Relaxed point defects in Sc4ZrN5 (Immm)

Each is one defect in a periodic cell, named by the atoms that it adds and removes. Nearby atoms may have rearranged, and its site needn't be the most stable one. Unless it was free, the lattice is the bulk crystal's, which may come from another functional.

One interstitial N atom (N36Sc28Zr7), relaxed in r2SCAN with the lattice free:
71
Lattice="-3.1888 -9.148 0 -4.7835 2.2872 7.9778 -4.7835 2.2871 -7.9778" pbc="T T T"
N -6.398 -2.281 -6.41
Sc -6.397 -4.541 -6.345
Sc -6.374 0.006 -6.346
Sc -7.955 -6.846 -4.751
N -8.021 -4.473 -4.829
Sc -4.795 -2.279 -4.807
Sc -8.014 -2.242 -4.793
N -4.813 -0.067 -4.832
N -6.385 -7.498 -3.188
N -6.394 -6.207 -3.188
Sc -9.586 -4.53 -3.215
Sc -6.408 -4.313 -3.219
N -3.189 -2.38 -3.191
N -9.596 -2.267 -3.193
N -6.401 -2.177 -3.191
Sc -3.182 -0.244 -3.219
Sc -6.382 0.008 -3.22
N -6.346 2.303 -3.194
Sc -4.823 -6.857 -1.66
Sc -7.956 -6.848 -1.66
N -11.173 -4.565 -1.602
N -8.021 -4.478 -1.557
N -4.78 -4.492 -1.551
Sc -4.795 -2.279 -1.607
Sc -8.012 -2.241 -1.619
N -4.81 -0.066 -1.551
N -1.569 -0.079 -1.558
N -7.985 0.016 -1.592
Sc -7.967 2.297 -1.631
N -6.389 -6.853 -0.041
N -3.214 -6.856 -0.017
Zr -9.578 -4.563 -0.002
Zr -3.213 -4.568 -0.01
Zr -6.401 -4.537 -0.002
N -9.597 -2.268 -0.002
N -6.397 -2.282 0.007
N -3.193 -2.275 0.007
Zr -9.579 0.009 -0.005
Zr -6.378 0.011 -0.01
Zr -3.189 -0.02 -0.002
Zr -0.013 0.005 -0.002
N -9.56 2.285 -0.002
N -6.376 2.299 -0.017
Sc -4.79 -6.845 1.627
N -11.173 -4.565 1.614
N -7.993 -4.567 1.595
N -4.814 -4.553 1.578
Sc -7.999 -2.276 1.632
Sc -4.795 -2.279 1.629
N -7.975 0.011 1.568
N -4.776 -0.005 1.578
N -1.597 0.01 1.595
Sc -7.977 2.27 1.632
Sc -4.8 2.288 1.627
N -9.56 -2.203 3.146
N -6.353 2.203 3.149
N -6.389 -6.853 3.186
Sc -9.608 -4.572 3.227
Sc -6.408 -4.566 3.199
N -6.39 -2.287 3.186
N -3.201 -2.27 3.186
Sc -6.36 -0.028 3.185
Sc -3.182 0.009 3.199
N -8.027 -4.573 4.784
Sc -7.992 -2.278 4.758
Sc -4.795 -2.279 4.763
N -4.778 -0.003 4.785
Sc -4.788 2.26 4.762
Sc -6.407 -4.567 6.346
N -6.388 -2.286 6.385
Sc -6.362 -0.029 6.358
